Relaxed structures from a DFT study of these cases:
- the reaction Ga* + CF3COOH(g) → Ga(CF3COO)* + H* (on O) at a top Ga atom (originally bonded to 3 O) on bare β-Ga2O3(010)
- a top Ga atom (originally bonded to 3 O) carrying 1 CF3COO (the surface has 1 H on its O atoms) on bare β-Ga2O3(010)

They can include metastable forms and reference structures, such as a clean host or a free molecule. Learned potentials proposed many of the starting structures, and made any amorphous part.

A slab (C2F3Ga48HO74), relaxed in r2SCAN+rVV10 with the first 40 atoms held:
128
Lattice="11.595 0 0 -2.9132 11.8541 0 0 0 27.5" pbc="T T F"
O 1.456 0.069 6.014
O 7.253 0.069 6.014
O 1.499 3.641 6.036
O 7.296 3.641 6.036
O 4.134 3.983 6
O 9.931 3.983 6
O -1.263 7.878 6
O 4.535 7.878 6
O 1.372 8.219 6.035
O 7.17 8.219 6.035
O 1.416 11.791 6.014
O 7.213 11.791 6.014
Ga 1.415 1.8 6.404
Ga 7.213 1.8 6.404
Ga -0.049 4.481 6.366
Ga 5.748 4.481 6.366
Ga 2.92 7.38 6.366
Ga 8.718 7.38 6.366
Ga 1.456 10.06 6.404
Ga 7.253 10.06 6.404
Ga 4.34 0.983 7.488
Ga 10.137 0.983 7.488
Ga 3.006 4.064 7.471
Ga 8.803 4.064 7.471
Ga -0.135 7.796 7.471
Ga 5.663 7.796 7.471
Ga -1.469 10.877 7.488
Ga 4.329 10.877 7.488
O 0.099 5.854 7.574
O 5.896 5.854 7.574
O 2.772 6.006 7.574
O 8.57 6.006 7.574
O 0.068 2.008 7.723
O 5.866 2.008 7.723
O 2.818 2.07 7.684
O 8.616 2.07 7.684
O 0.053 9.79 7.684
O 5.85 9.79 7.684
O 2.803 9.852 7.722
O 8.6 9.852 7.722
O 4.289 0.008 9.094
O 10.095 0.026 9.119
O 1.557 3.879 9.128
O 7.361 3.873 9.113
O 4.187 4.075 9.051
O 9.982 4.08 9.054
O -1.316 7.783 9.052
O 4.482 7.782 9.053
O 1.315 7.982 9.131
O 7.104 7.987 9.114
O 4.373 11.834 9.118
O -1.417 11.851 9.095
Ga 1.325 1.9 9.247
Ga 0.005 4.917 9.181
Ga 5.812 4.91 9.185
Ga 2.867 6.938 9.19
Ga 8.651 6.949 9.186
Ga 1.549 9.961 9.246
Ga 7.129 1.886 9.251
Ga 7.339 9.972 9.253
Ga 3.009 4.013 10.531
Ga 8.78 4.031 10.532
Ga -0.133 7.849 10.525
Ga 5.676 7.827 10.535
Ga 4.328 1.023 10.603
Ga -1.455 10.839 10.607
Ga 10.107 1.015 10.67
O 0.134 1.876 10.729
O 5.935 1.892 10.739
O 2.78 2.07 10.66
O 8.561 2.068 10.668
O 0.062 5.942 10.694
O 2.809 5.918 10.701
O 5.84 5.919 10.691
O 8.627 5.94 10.693
O 0.093 9.79 10.666
O 5.906 9.79 10.67
O 2.741 9.989 10.727
O 8.536 9.967 10.741
Ga 4.365 10.847 10.67
O 10.048 3.98 12.029
O 4.411 7.868 12.033
O 1.494 3.852 12.131
O 7.311 3.902 12.111
O 4.243 3.991 12.082
O -1.366 7.846 12.084
O 1.38 8.008 12.147
O 7.158 7.96 12.111
O 4.233 0.063 12.219
Ga -0.022 4.913 12.227
O -1.36 11.808 12.219
O 10.043 0.038 12.254
Ga 1.207 1.866 12.348
Ga 7.133 1.89 12.339
Ga 5.8 4.977 12.307
Ga 2.894 6.907 12.277
Ga 8.657 6.877 12.311
Ga 1.682 10.006 12.344
Ga 7.333 9.968 12.34
O 4.429 11.822 12.255
Ga 4.365 1.419 13.438
Ga 2.923 4.071 13.381
Ga 8.739 4.091 13.383
Ga -0.052 7.84 13.365
Ga 5.723 7.765 13.38
Ga -1.501 10.476 13.455
Ga 10.107 1.197 13.709
O 8.618 2.285 13.696
O 5.848 9.573 13.696
Ga 4.364 10.666 13.713
O 0.085 1.989 13.773
O 5.948 2.018 13.775
O 2.815 2.265 13.78
O 2.657 5.824 13.776
O 8.796 5.831 13.786
O 0.188 6.036 13.777
O 5.729 6.025 13.785
O 0.048 9.623 13.799
O 8.523 9.837 13.773
O 2.785 9.883 13.779
H 1.222 5.938 13.959
O 9.778 0.304 15.376
O 4.685 11.559 15.387
C 8.684 0.022 15.914
C 8.703 0.098 17.461
F 8.921 1.365 17.835
F 6.78 11.194 17.94
F 4.644 11.544 17.993

A slab (C2F3Ga48HO74), relaxed in r2SCAN+rVV10 with the first 40 atoms held:
128
Lattice="11.595 0 0 -2.9132 11.8541 0 0 0 27.5" pbc="T T F"
O 1.456 0.069 6.014
O 7.253 0.069 6.014
O 1.499 3.641 6.036
O 7.296 3.641 6.036
O 4.134 3.983 6
O 9.931 3.983 6
O -1.263 7.878 6
O 4.535 7.878 6
O 1.372 8.219 6.035
O 7.17 8.219 6.035
O 1.416 11.791 6.014
O 7.213 11.791 6.014
Ga 1.415 1.8 6.404
Ga 7.213 1.8 6.404
Ga -0.049 4.481 6.366
Ga 5.748 4.481 6.366
Ga 2.92 7.38 6.366
Ga 8.718 7.38 6.366
Ga 1.456 10.06 6.404
Ga 7.253 10.06 6.404
Ga 4.34 0.983 7.488
Ga 10.137 0.983 7.488
Ga 3.006 4.064 7.471
Ga 8.803 4.064 7.471
Ga -0.135 7.796 7.471
Ga 5.663 7.796 7.471
Ga -1.469 10.877 7.488
Ga 4.329 10.877 7.488
O 0.099 5.854 7.574
O 5.896 5.854 7.574
O 2.772 6.006 7.574
O 8.57 6.006 7.574
O 0.068 2.008 7.723
O 5.866 2.008 7.723
O 2.818 2.07 7.684
O 8.616 2.07 7.684
O 0.053 9.79 7.684
O 5.85 9.79 7.684
O 2.803 9.852 7.722
O 8.6 9.852 7.722
O 4.182 4.081 9.048
O 4.286 0.026 9.119
O 10.092 0.015 9.094
O 1.555 3.871 9.132
O 7.365 3.876 9.111
O 9.98 4.067 9.063
O -1.315 7.788 9.059
O 4.49 7.786 9.05
O 1.301 7.982 9.11
O 7.114 7.991 9.125
O -1.421 11.847 9.095
O 4.378 11.837 9.119
Ga 7.125 1.891 9.239
Ga 0.001 4.913 9.188
Ga 5.812 4.909 9.187
Ga 8.659 6.943 9.191
Ga 2.864 6.961 9.173
Ga 1.538 9.972 9.234
Ga 1.332 1.895 9.251
Ga 7.337 9.965 9.253
Ga 2.996 4.033 10.522
Ga -0.129 7.824 10.539
Ga 5.686 7.831 10.534
Ga 10.115 1.026 10.606
Ga 8.785 4.033 10.55
Ga -1.457 10.83 10.605
Ga 4.329 1.01 10.672
O 0.153 1.855 10.747
O 5.927 1.905 10.709
O 2.775 2.061 10.691
O 8.562 2.068 10.671
O 0.02 5.909 10.711
O 2.781 5.941 10.679
O 5.876 5.928 10.684
O 8.649 5.942 10.706
O 0.097 9.79 10.668
O 5.898 9.81 10.684
O 2.737 9.958 10.701
Ga 4.34 10.853 10.672
O 8.512 10 10.752
O 4.237 4.088 12.026
O 4.427 7.851 12.016
O 1.517 3.849 12.148
O 7.343 3.924 12.085
O 10.064 3.921 12.095
O -1.394 7.895 12.085
O 1.316 7.955 12.073
O 7.143 7.994 12.129
O 9.996 0.099 12.227
Ga 2.878 6.959 12.226
O -1.332 11.763 12.224
O 4.289 0.023 12.267
Ga 1.339 1.831 12.339
Ga 7.061 1.916 12.306
Ga -0.01 4.919 12.289
Ga 5.818 4.992 12.309
Ga 8.649 6.912 12.308
Ga 1.6 9.955 12.288
Ga 7.296 10.011 12.346
O 4.363 11.827 12.275
Ga 2.987 3.984 13.349
Ga 10.151 1.469 13.436
Ga 8.707 4.132 13.405
Ga -0.071 7.755 13.383
Ga 5.711 7.79 13.392
Ga -1.512 10.411 13.447
O 5.859 2.248 13.636
O 2.778 9.604 13.635
Ga 4.434 1.213 13.687
O 2.872 2.199 13.735
O 5.794 9.615 13.715
Ga 4.241 10.597 13.67
O 0.185 1.937 13.792
O 8.605 2.311 13.786
O 2.709 5.803 13.767
O 8.742 5.869 13.79
O 0.207 6.01 13.78
O 5.709 6.043 13.787
O 0.032 9.558 13.793
O 8.465 9.914 13.79
H 1.697 5.889 13.973
O 4.683 0.243 15.338
O 3.981 11.57 15.325
C 2.874 11.816 15.86
C 2.886 11.725 17.407
F 2.974 10.434 17.76
F 4.696 0.383 17.942
F 6.856 0.517 17.901

A slab (C2F3Ga48HO74), relaxed in r2SCAN+rVV10 with the first 40 atoms held:
128
Lattice="11.595 0 0 -2.9132 11.8541 0 0 0 27.5" pbc="T T F"
O 1.456 0.069 6.014
O 7.253 0.069 6.014
O 1.499 3.641 6.036
O 7.296 3.641 6.036
O 4.134 3.983 6
O 9.931 3.983 6
O -1.263 7.878 6
O 4.535 7.878 6
O 1.372 8.219 6.035
O 7.17 8.219 6.035
O 1.416 11.791 6.014
O 7.213 11.791 6.014
Ga 1.415 1.8 6.404
Ga 7.213 1.8 6.404
Ga -0.049 4.481 6.366
Ga 5.748 4.481 6.366
Ga 2.92 7.38 6.366
Ga 8.718 7.38 6.366
Ga 1.456 10.06 6.404
Ga 7.253 10.06 6.404
Ga 4.34 0.983 7.488
Ga 10.137 0.983 7.488
Ga 3.006 4.064 7.471
Ga 8.803 4.064 7.471
Ga -0.135 7.796 7.471
Ga 5.663 7.796 7.471
Ga -1.469 10.877 7.488
Ga 4.329 10.877 7.488
O 0.099 5.854 7.574
O 5.896 5.854 7.574
O 2.772 6.006 7.574
O 8.57 6.006 7.574
O 0.068 2.008 7.723
O 5.866 2.008 7.723
O 2.818 2.07 7.684
O 8.616 2.07 7.684
O 0.053 9.79 7.684
O 5.85 9.79 7.684
O 2.803 9.852 7.722
O 8.6 9.852 7.722
O 10.09 0.026 9.118
O 1.551 3.874 9.131
O 7.362 3.877 9.116
O 4.182 4.071 9.057
O 9.983 4.077 9.051
O -1.321 7.804 9.05
O 4.474 7.789 9.051
O 1.311 7.988 9.137
O 7.099 7.988 9.115
O 4.367 11.835 9.111
O -1.411 11.853 9.09
O 1.378 11.852 9.085
Ga 7.136 1.894 9.246
Ga 0.004 4.922 9.196
Ga 5.806 4.911 9.191
Ga 2.863 6.932 9.193
Ga 8.651 6.953 9.185
Ga 1.553 9.953 9.222
Ga 7.332 9.972 9.247
Ga 1.319 1.904 9.253
Ga 3.001 4.003 10.55
Ga 8.793 4.039 10.538
Ga -0.151 7.839 10.534
Ga 5.664 7.829 10.536
Ga 4.329 1.022 10.584
Ga 4.358 10.833 10.645
Ga -1.469 10.871 10.613
Ga 10.103 1.003 10.678
O 0.144 1.831 10.75
O 5.938 1.881 10.729
O 2.778 2.054 10.652
O 8.559 2.056 10.67
O 2.821 5.91 10.698
O 5.823 5.92 10.7
O 0.051 5.951 10.699
O 8.633 5.953 10.695
O 0.099 9.816 10.683
O 5.9 9.795 10.662
O 2.724 10 10.736
O 8.53 9.989 10.737
O 10.056 3.977 12.019
O 4.398 7.911 12.035
O 1.487 3.859 12.112
O 4.249 3.911 12.098
O 7.305 3.891 12.092
O -1.378 7.946 12.081
O 1.393 8.025 12.134
O 7.164 7.983 12.103
O 4.24 0.087 12.221
Ga 1.505 10.01 12.215
O -1.351 11.786 12.245
O 4.397 11.809 12.236
O 10.005 0.023 12.272
Ga 7.14 1.912 12.32
Ga -0.02 4.962 12.298
Ga 5.781 4.954 12.311
Ga 2.891 6.89 12.285
Ga 8.683 6.901 12.313
Ga 7.36 9.957 12.338
Ga 1.219 1.879 12.375
Ga 4.349 1.545 13.36
Ga 2.875 4.143 13.395
Ga 8.747 4.113 13.364
Ga -0.028 7.725 13.374
Ga 5.726 7.736 13.358
Ga -1.475 10.404 13.437
Ga 10.106 1.215 13.703
O 8.619 2.294 13.688
O 5.842 9.552 13.721
O 2.784 9.959 13.738
Ga 4.476 10.735 13.693
O 0.097 1.954 13.804
O 5.974 1.955 13.776
O 2.785 2.307 13.775
O 8.686 5.844 13.776
O 2.857 5.876 13.78
O 0.014 6.003 13.78
O 5.778 6.011 13.777
O 0.111 9.587 13.772
O 8.525 9.848 13.795
H 2.3 9.941 14.571
O 9.69 0.329 15.393
O 4.611 11.539 15.401
C 8.606 0.058 15.933
C 8.536 0.146 17.477
F 7.482 0.879 17.844
F 9.634 0.686 17.987
F 5.475 10.766 17.978

A slab (C2F3Ga48HO74), relaxed in r2SCAN+rVV10 with the first 40 atoms held:
128
Lattice="11.595 0 0 -2.9132 11.8541 0 0 0 27.5" pbc="T T F"
O 1.456 0.069 6.014
O 7.253 0.069 6.014
O 1.499 3.641 6.036
O 7.296 3.641 6.036
O 4.134 3.983 6
O 9.931 3.983 6
O -1.263 7.878 6
O 4.535 7.878 6
O 1.372 8.219 6.035
O 7.17 8.219 6.035
O 1.416 11.791 6.014
O 7.213 11.791 6.014
Ga 1.415 1.8 6.404
Ga 7.213 1.8 6.404
Ga -0.049 4.481 6.366
Ga 5.748 4.481 6.366
Ga 2.92 7.38 6.366
Ga 8.718 7.38 6.366
Ga 1.456 10.06 6.404
Ga 7.253 10.06 6.404
Ga 4.34 0.983 7.488
Ga 10.137 0.983 7.488
Ga 3.006 4.064 7.471
Ga 8.803 4.064 7.471
Ga -0.135 7.796 7.471
Ga 5.663 7.796 7.471
Ga -1.469 10.877 7.488
Ga 4.329 10.877 7.488
O 0.099 5.854 7.574
O 5.896 5.854 7.574
O 2.772 6.006 7.574
O 8.57 6.006 7.574
O 0.068 2.008 7.723
O 5.866 2.008 7.723
O 2.818 2.07 7.684
O 8.616 2.07 7.684
O 0.053 9.79 7.684
O 5.85 9.79 7.684
O 2.803 9.852 7.722
O 8.6 9.852 7.722
O 9.986 4.074 9.044
O 1.496 0.004 9.092
O 10.092 0.026 9.114
O 1.55 3.875 9.124
O 7.366 3.877 9.113
O 4.178 4.069 9.074
O -1.304 7.802 9.057
O 4.486 7.766 9.06
O 1.33 7.98 9.141
O 7.104 7.983 9.124
O 1.378 11.846 9.062
O 4.373 11.843 9.111
Ga 1.326 1.901 9.247
Ga 7.143 1.896 9.222
Ga 0.004 4.926 9.189
Ga 5.805 4.909 9.192
Ga 2.872 6.912 9.209
Ga 8.668 6.962 9.185
Ga 1.55 9.945 9.247
Ga 7.336 9.97 9.255
Ga 4.354 1.002 10.547
Ga 2.965 3.992 10.548
Ga 8.802 4.058 10.524
Ga 5.678 7.817 10.548
O 2.807 2.066 10.641
Ga -0.125 7.865 10.555
Ga -1.457 10.873 10.621
Ga 10.132 0.996 10.671
O 0.149 1.861 10.742
O 5.955 1.901 10.729
O 8.582 2.06 10.659
O 2.859 5.888 10.731
O 5.798 5.882 10.726
O 0.057 5.954 10.683
O 8.615 5.953 10.691
O 0.1 9.838 10.674
O 5.9 9.798 10.662
O 8.528 10.004 10.745
O 2.708 10.053 10.746
Ga 4.357 10.841 10.655
O 10.055 3.981 12.008
O 4.415 7.902 12.023
O 1.485 3.874 12.096
O 7.307 3.869 12.099
O -1.384 7.923 12.076
O 1.363 8.023 12.087
O 7.159 7.975 12.104
O 4.277 0.219 12.235
Ga 7.268 1.886 12.214
O 4.289 3.743 12.244
O -1.354 11.83 12.244
O 4.425 11.831 12.243
O 10.022 0.036 12.262
Ga 5.783 4.934 12.337
Ga -0.033 4.992 12.28
Ga 2.874 6.95 12.293
Ga 8.681 6.901 12.314
Ga 7.34 9.96 12.346
Ga 1.164 1.893 12.395
Ga 1.6 10.052 12.357
Ga 4.263 1.825 13.131
Ga 8.76 4.106 13.36
Ga 5.719 7.741 13.373
Ga -0.022 7.756 13.379
Ga -1.484 10.44 13.439
Ga 2.784 4.191 13.452
Ga 10.087 1.177 13.723
O 8.596 2.279 13.689
O 0.072 9.601 13.738
O 5.846 9.559 13.721
O 2.758 9.882 13.747
Ga 4.349 10.608 13.654
O 0.032 2.018 13.801
O 5.962 2.055 13.764
O 8.685 5.832 13.775
O 2.893 5.914 13.775
O 0.038 6.019 13.766
O 5.782 6.007 13.783
O 8.511 9.892 13.793
O 2.72 2.374 13.869
H 6.279 1.516 14.502
O 4.617 11.701 15.252
O 9.737 0.29 15.405
C 8.617 0.009 15.868
C 5.605 11.693 17.404
F 5.235 10.44 17.685
F 7.586 0.675 17.88
F 9.669 0.095 18.008
